Relaxed point defects in LiBiSr2Se (P4/nmm)

Each is one defect in a periodic cell, named by the atoms that it adds and removes. Nearby atoms may have rearranged, and its site needn't be the most stable one. Unless it was free, the lattice is the bulk crystal's, which may come from another functional.

One Se vacancy (Bi12Li12Se11Sr24), relaxed in r2SCAN:
59
Lattice="4.6508 -9.3016 0 9.3016 9.3016 0 18.6033 -4.6508 14.0223" pbc="T T T"
Li 5.807 -5.816 0.001
Li 8.138 -3.49 0.001
Li 5.805 -1.168 0.001
Li 3.48 1.157 0.003
Li 8.142 1.168 -0.001
Li 5.815 3.493 0
Bi 5.807 -3.488 1.782
Bi 10.47 -3.488 1.781
Bi 5.812 1.162 1.78
Bi 10.467 1.167 1.775
Bi 15.114 1.158 1.796
Bi 10.466 5.813 1.811
Sr 8.134 -5.816 2.492
Sr 3.484 -1.161 2.501
Sr 8.14 -1.163 2.482
Sr 12.793 -1.158 2.498
Sr 8.141 3.488 2.489
Sr 12.792 3.484 2.5
Sr 10.466 -8.139 5.417
Sr 10.464 -3.488 5.407
Sr 15.11 -3.484 5.418
Sr 10.462 1.164 5.417
Sr 15.12 5.81 5.414
Se 12.786 -5.812 5.523
Se 8.141 -1.165 5.518
Se 12.788 -1.158 5.536
Se 17.439 -1.159 5.537
Sr 15.115 1.163 5.521
Se 12.794 3.485 5.537
Se 17.44 3.486 5.531
Se 15.099 -8.141 8.497
Se 15.104 -3.495 8.5
Se 19.778 -3.48 8.495
Se 24.417 -3.488 8.501
Se 19.782 1.166 8.496
Sr 17.384 -10.514 8.609
Sr 17.38 -5.767 8.608
Sr 22.148 -5.764 8.606
Sr 17.501 -1.209 8.608
Sr 22.089 -1.149 8.601
Sr 22.094 3.474 8.604
Sr 19.766 -8.139 11.36
Sr 24.417 -8.139 11.531
Sr 19.77 -3.492 11.531
Sr 24.416 -3.488 11.547
Sr 29.065 -3.484 11.537
Sr 24.416 1.163 11.532
Bi 22.086 -10.459 12.219
Bi 17.448 -5.819 12.22
Bi 22.084 -5.823 12.222
Bi 26.741 -5.813 12.239
Bi 22.09 -1.164 12.238
Bi 26.748 -1.153 12.223
Li 22.059 -8.14 14.006
Li 19.766 -5.845 14.007
Li 29.075 -5.815 14.02
Li 31.398 -3.488 14.02
Li 29.072 -1.128 14.004
Li 26.776 1.166 14.004
